Relaxed surfaces of GaCdSbS (Pca21)

Miller indices refer to the conventional cell with roughly a = 7.3 Å, b = 8.5 Å, c = 6.9 Å. A slab's termination, or an adsorbate's site, needn't be the most stable one. Unless it was free, the lattice is the bulk crystal's, which may come from another functional.

A (010) slab (8 Cd, 8 Ga, 8 S and 8 Sb atoms), relaxed in r2SCAN:
32
Lattice="6.9984 0 0 0 7.3553 0 0 0 29.0527" pbc="T T F"
S 2.768 0.507 7.127
S 6.267 3.17 7.127
Cd 0.375 0.98 7.664
Cd 3.874 2.698 7.664
Ga 6.8 4.142 9.158
Ga 3.301 6.891 9.158
Sb 2.43 4.404 9.277
Sb 5.929 6.629 9.277
Sb 2.44 0.701 11.375
Sb 5.939 2.977 11.375
Ga 6.802 0.479 11.457
Ga 3.303 3.199 11.457
Cd 0.144 4.378 13.447
Cd 3.644 6.655 13.447
S 2.735 4.222 13.49
S 6.234 6.81 13.49
S 2.735 0.545 15.562
Cd 0.144 0.7 15.606
Cd 3.644 2.977 15.606
S 6.234 3.133 15.562
Ga 6.802 4.156 17.596
Ga 3.303 6.876 17.596
Sb 2.44 4.379 17.678
Sb 5.939 6.654 17.678
Sb 2.43 0.727 19.776
Sb 5.929 2.951 19.776
Ga 6.8 0.464 19.895
Ga 3.301 3.213 19.895
Cd 0.375 4.657 21.389
Cd 3.874 6.375 21.389
S 2.768 4.185 21.926
S 6.267 6.848 21.926

A (100) slab (8 Cd, 8 Ga, 8 S and 8 Sb atoms), relaxed in r2SCAN:
32
Lattice="6.9984 0 0 0 8.3784 0 0 0 26.8351" pbc="T T F"
Sb 6.05 7.371 6.774
S 6.318 3.126 7.319
Cd 3.922 3.124 7.822
Ga 3.767 7.266 7.911
Ga 6.696 1.061 8.295
S 2.732 5.295 8.489
Cd 0.009 5.351 8.455
Sb 2.369 1.003 8.607
Sb 5.935 1.042 10.838
S 6.225 5.234 10.983
Cd 3.634 5.255 10.972
Ga 3.308 1.091 11.105
Ga 6.776 7.248 12.034
S 2.72 3.124 12.136
Cd 0.116 3.118 12.244
Sb 2.4 7.323 12.32
Sb 5.899 7.323 14.515
Cd 3.615 3.118 14.591
S 6.219 3.124 14.699
Ga 3.277 7.248 14.801
Ga 6.807 1.091 15.73
S 2.726 5.234 15.853
Cd 0.134 5.255 15.864
Sb 2.436 1.042 15.997
Sb 5.868 1.003 18.228
S 6.231 5.295 18.346
Cd 3.509 5.351 18.38
Ga 3.197 1.061 18.54
Ga 0.267 7.266 18.924
Cd 0.423 3.124 19.013
S 2.819 3.126 19.516
Sb 2.551 7.371 20.061

A (210) slab (16 Cd, 16 Ga, 16 S and 16 Sb atoms), relaxed in r2SCAN with the first 24 atoms held:
64
Lattice="6.9984 0 0 0 18.3001 0 0 0 27.4514" pbc="T T F"
Sb 5.967 13.81 11.406
Ga 3.34 13.846 11.642
Ga 6.839 16.28 11.624
Sb 2.468 16.315 11.86
Cd 3.674 2.777 12.245
S 6.264 2.811 12.396
Ga 6.839 5.082 12.523
Sb 2.468 5.231 12.709
Cd 3.674 9.964 13.107
S 6.264 10.052 13.234
S 2.765 12.401 13.4
Cd 0.175 12.49 13.526
Sb 5.967 17.222 13.925
Ga 3.34 17.371 14.111
S 2.765 1.343 14.237
Cd 0.175 1.376 14.388
Sb 5.967 6.138 14.774
Ga 3.34 6.174 15.01
Ga 6.839 8.608 14.991
Sb 2.468 8.644 15.227
Cd 3.674 13.405 15.613
S 6.264 13.439 15.764
Ga 6.839 15.71 15.89
Sb 2.468 15.859 16.076
Sb 6.037 14.099 6.869
S 2.792 16.728 7.532
Sb 6.048 2.969 7.682
Ga 3.74 14.71 7.858
Cd 0.341 16.24 8.01
Sb 2.522 5.77 8.265
Ga 3.72 3.483 8.703
Ga 0.045 5.101 8.728
S 6.33 10.506 8.959
Ga 6.72 12.787 9.072
Sb 2.403 12.95 9.302
Cd 3.915 10.667 9.396
Cd 3.688 17.676 9.752
S 6.288 17.718 9.863
S 2.769 1.814 10.003
Cd 0.108 1.922 10.064
Ga 3.316 6.646 10.649
Sb 5.965 6.609 10.557
S 2.763 8.954 10.888
Cd 0.16 9.124 10.943
Cd 3.575 2.17 16.607
S 6.261 2.363 16.621
S 2.793 4.721 16.766
Cd 0.198 4.799 16.885
Sb 5.941 9.514 17.311
Ga 3.275 9.585 17.576
S 2.776 11.922 17.599
Cd 0.171 11.962 17.793
Ga 0.271 0.763 17.923
Sb 5.913 16.836 18.137
Ga 3.23 16.906 18.391
Cd 3.84 6.194 18.623
Ga 0.222 7.74 18.777
Sb 2.576 1.099 18.981
S 6.291 5.714 19.113
Cd 4.023 13.357 19.302
Cd 0.388 15.075 19.664
Sb 2.529 8.328 19.78
S 6.325 12.865 19.998
S 2.817 15.386 20.11
